Relaxed surfaces of ZrNBr (Pmmn)

Miller indices refer to the conventional cell with roughly a = 3.6 Å, b = 4.1 Å, c = 8.7 Å. A slab's termination, or an adsorbate's site, needn't be the most stable one. Unless it was free, the lattice is the bulk crystal's, which may come from another functional.

A (001) slab (4 Br, 4 N and 4 Zr atoms), relaxed in r2SCAN+rVV10:
12
Lattice="3.6134 0 0 0 4.1045 0 0 0 29.7767" pbc="T T F"
Br 2.71 1.026 7.566
Zr 0.903 1.026 9.653
N 0.903 3.078 10.258
N 2.71 1.026 10.815
Zr 2.71 3.078 11.42
Br 0.903 3.078 13.505
Br 2.71 1.026 16.272
Zr 0.903 1.026 18.357
N 0.903 3.078 18.962
N 2.71 1.026 19.518
Zr 2.71 3.078 20.124
Br 0.903 3.078 22.211

A (001) slab (6 Br, 6 N and 6 Zr atoms), relaxed in r2SCAN+rVV10 with the first 6 atoms held:
18
Lattice="3.6134 0 0 0 4.1045 0 0 0 38.6089" pbc="T T F"
Br 2.71 1.026 16.332
Zr 0.903 1.026 18.421
N 0.903 3.078 19.029
N 2.71 1.026 19.58
Zr 2.71 3.078 20.188
Br 0.903 3.078 22.277
Br 2.71 1.026 7.62
Zr 0.903 1.026 9.707
N 0.903 3.078 10.313
N 2.71 1.026 10.869
Zr 2.71 3.078 11.475
Br 0.903 3.078 13.562
Br 2.71 1.026 25.047
Zr 0.903 1.026 27.134
N 0.903 3.078 27.74
N 2.71 1.026 28.296
Zr 2.71 3.078 28.902
Br 0.903 3.078 30.989
